Relaxed structures: C2/m As2Te3(001) on I-42m Cu2WS4(001)

3 cells of As2Te3(001) on 3 of Cu2WS4(001), with [1-10] along [110]; the film is strained by +2.3% and −3.3% in the plane and +0.7% along its normal. The learned potential PET-MAD placed the film on the substrate, for up to three pairs of terminations. DFT then relaxed up to 6 Å on each side of the interface, with the rest of the substrate held and the rest of the film rigid, and the same atoms of each slab alone.

The interface (36 As, 24 Cu, 48 S, 54 Te and 12 W atoms), relaxed in r2SCAN+rVV10:
174
Lattice="5.3975 5.3975 0 -10.7949 5.3975 0 0 0 64" pbc="T T F"
S 1.407 1.408 7.475
S -6.807 3.987 7.475
S -1.409 3.987 7.475
S 3.988 3.987 7.475
S -3.991 6.806 7.475
S 1.407 6.806 7.475
W -2.7 2.698 8.762
Cu 0 2.694 8.777
W 2.698 2.698 8.762
Cu -8.098 5.398 8.774
Cu -2.701 5.398 8.774
Cu 2.697 5.398 8.774
Cu -5.397 8.092 8.777
W -2.7 8.096 8.762
Cu 0 8.092 8.777
S -1.416 1.41 10.06
S -3.988 3.984 10.06
S 1.409 3.984 10.06
S -6.813 6.808 10.06
S -1.416 6.808 10.06
S -3.988 9.381 10.06
S 1.288 1.288 12.592
S -6.685 4.109 12.592
S -1.288 4.109 12.592
S 4.109 4.109 12.592
S -4.109 6.686 12.592
S 1.288 6.686 12.592
W 0 0 13.881
Cu -5.397 2.699 13.881
Cu 0 2.699 13.881
Cu -8.096 5.397 13.881
W -5.397 5.397 13.881
Cu -2.699 5.397 13.881
W 0 5.397 13.881
Cu 2.699 5.398 13.881
Cu -5.397 8.096 13.881
S -1.288 1.288 15.17
S -4.109 4.109 15.17
S 1.288 4.109 15.17
S -6.685 6.686 15.17
S -1.288 6.686 15.17
S -4.109 9.507 15.17
S 1.411 1.411 17.645
S -6.808 3.987 17.645
S -1.411 3.987 17.645
S 3.987 3.987 17.645
S -3.987 6.808 17.645
S 1.411 6.808 17.645
Cu -5.397 2.699 18.933
W -2.699 2.699 18.933
Cu 0 2.699 18.933
W 2.699 2.699 18.933
Cu -8.096 5.397 18.933
Cu -2.699 5.397 18.933
Cu 2.699 5.398 18.933
Cu -5.397 8.096 18.933
W -2.699 8.096 18.933
S -1.411 1.411 20.222
S -3.987 3.987 20.222
S 1.411 3.987 20.222
S -6.808 6.808 20.222
S -1.411 6.808 20.222
S -3.987 9.384 20.222
S -1.31 4.085 22.653
S -9.474 6.656 22.712
S 1.302 6.703 22.665
S -6.647 9.472 22.721
S -6.678 4.102 22.769
S -4.09 6.663 22.764
Cu -0.016 2.68 23.934
W 0.013 5.373 23.908
Cu 2.714 5.405 23.944
Cu -2.683 5.335 24.022
W -10.781 5.39 24.005
Cu 0.03 8.072 24.025
Cu -8.077 5.405 24.059
W -5.376 5.377 24.058
Cu -5.364 8.087 24.054
S 1.299 4.084 25.198
S -1.295 1.296 25.263
S -4.088 4.072 25.342
S -1.238 6.613 25.285
S -6.648 6.68 25.35
S -4.116 9.535 25.354
As 0.244 5.358 27.944
As -8.926 7.075 27.879
As -1.619 8.885 27.866
Te -1.953 4.181 28.684
Te -3.805 7.734 28.699
Te -0.281 0.518 28.782
Te -7.031 5.775 29.29
Te 2.016 3.912 29.389
Te 0.213 7.642 29.414
As -0.386 2.688 30.676
As -2.163 6.316 30.678
As -3.987 9.878 30.664
Te -2.558 1.547 31.87
Te -4.338 5.162 31.852
Te -6.138 8.732 31.875
Te -0.324 4.967 32.383
Te -9.32 6.753 32.376
Te -2.12 8.561 32.393
As -2.507 3.796 33.56
As 4.69 5.595 33.56
As -4.306 7.394 33.56
Te -4.842 2.591 35.031
Te 2.354 4.39 35.031
Te -6.642 6.189 35.031
Te -0.823 2.41 35.508
Te -2.622 6.008 35.508
Te -4.421 9.606 35.508
As -4.774 4.874 36.529
As 2.423 6.673 36.529
As -6.573 8.472 36.529
As -0.527 4.848 37.797
As -9.523 6.647 37.797
As -2.326 8.447 37.797
Te -2.675 3.725 38.837
Te 4.521 5.524 38.837
Te -4.474 7.323 38.837
Te 1.359 3.541 39.288
Te -7.637 5.34 39.288
Te -0.44 7.139 39.288
As -0.973 2.342 40.77
As -2.772 5.941 40.77
As -4.572 9.539 40.77
Te -4.996 4.765 41.891
Te 2.201 6.564 41.891
Te -6.795 8.363 41.891
Te 0.815 0.981 42.502
Te -0.984 4.579 42.502
Te -2.783 8.178 42.502
As -3.203 3.398 43.62
As 3.994 5.197 43.62
As -5.002 6.996 43.62
Te 1.658 3.993 45.09
Te -7.338 5.792 45.09
Te -0.141 7.591 45.09
Te -1.519 2.012 45.567
Te -3.318 5.61 45.567
Te -5.117 9.209 45.567
As -5.47 4.476 46.589
As 1.727 6.276 46.589
As -7.269 8.075 46.589
As 0.576 0.852 47.856
As -1.223 4.45 47.856
As -3.022 8.049 47.856
Te -3.371 3.327 48.896
Te 3.825 5.127 48.896
Te -5.17 6.926 48.896
Te 0.663 3.143 49.348
Te -8.333 4.943 49.348
Te -1.136 6.742 49.348
As -1.669 1.944 50.83
As -3.468 5.543 50.83
As -5.267 9.141 50.83
Te -5.666 4.336 51.955
Te 1.531 6.135 51.955
Te -7.465 7.934 51.955
Te 0.12 0.59 52.574
Te -1.679 4.188 52.574
Te -3.478 7.786 52.574
As -3.869 3.011 53.709
As 3.327 4.811 53.709
As -5.669 6.61 53.709
Te 0.947 3.527 55.1
Te -8.049 5.326 55.1
Te -0.852 7.125 55.1
Te -2.228 1.534 55.672
Te -4.027 5.132 55.672
Te -5.826 8.73 55.672
As -6.205 4.007 56.541
As 0.992 5.806 56.541
As -8.004 7.605 56.541

The strained slab of C2/m As2Te3(001) alone (36 As and 54 Te atoms), relaxed in r2SCAN+rVV10:
90
Lattice="5.3975 5.3975 0 -10.7949 5.3975 0 0 0 43.2" pbc="T T F"
As 0.17 5.269 7.282
As -8.826 7.069 7.281
As -1.63 8.868 7.281
Te -0.209 0.542 8.134
Te -2.008 4.14 8.134
Te -3.807 7.738 8.134
Te 2.011 3.936 8.748
Te -6.985 5.735 8.749
Te 0.211 7.536 8.748
As -0.368 2.662 10.088
As -2.168 6.261 10.088
As -3.968 9.859 10.088
Te -2.545 1.516 11.259
Te -4.344 5.114 11.259
Te -6.144 8.713 11.259
Te -0.335 4.936 11.805
Te -9.331 6.735 11.805
Te -2.134 8.534 11.805
As -2.527 3.751 12.967
As 4.669 5.55 12.967
As -4.326 7.349 12.967
Te -4.863 2.546 14.438
Te 2.334 4.346 14.438
Te -6.662 6.145 14.438
Te -0.843 2.365 14.915
Te -2.642 5.963 14.915
Te -4.441 9.562 14.915
As -4.795 4.829 15.936
As 2.402 6.628 15.936
As -6.594 8.428 15.936
As -0.548 4.803 17.204
As -9.544 6.603 17.204
As -2.347 8.402 17.204
Te -2.696 3.68 18.244
Te 4.501 5.48 18.244
Te -4.495 7.279 18.244
Te 1.338 3.497 18.695
Te -7.658 5.296 18.695
Te -0.461 7.095 18.695
As -0.994 2.297 20.177
As -2.793 5.896 20.177
As -4.592 9.494 20.177
Te -5.016 4.72 21.298
Te 2.18 6.519 21.298
Te -6.815 8.319 21.298
Te 0.795 0.936 21.909
Te -1.005 4.535 21.909
Te -2.804 8.133 21.909
As -3.223 3.353 23.026
As 3.974 5.152 23.026
As -5.022 6.952 23.026
Te 1.638 3.948 24.497
Te -7.358 5.747 24.497
Te -0.161 7.546 24.497
Te -1.539 1.967 24.974
Te -3.338 5.566 24.974
Te -5.137 9.164 24.974
As -5.49 4.432 25.995
As 1.706 6.231 25.995
As -7.29 8.03 25.995
As 0.556 0.808 27.263
As -1.244 4.406 27.263
As -3.043 8.004 27.263
Te -3.392 3.283 28.303
Te 3.805 5.082 28.303
Te -5.191 6.881 28.303
Te 0.642 3.099 28.755
Te -8.354 4.898 28.755
Te -1.157 6.697 28.755
As -1.69 1.9 30.236
As -3.489 5.498 30.236
As -5.288 9.097 30.236
Te -5.686 4.291 31.362
Te 1.51 6.09 31.362
Te -7.486 7.889 31.362
Te 0.099 0.545 31.981
Te -1.7 4.143 31.981
Te -3.499 7.742 31.981
As -3.89 2.967 33.116
As 3.307 4.766 33.116
As -5.689 6.565 33.116
Te 0.926 3.482 34.507
Te -8.069 5.281 34.507
Te -0.873 7.08 34.507
Te -2.248 1.489 35.079
Te -4.048 5.087 35.079
Te -5.847 8.685 35.079
As -6.225 3.962 35.947
As 0.971 5.762 35.947
As -8.024 7.561 35.947
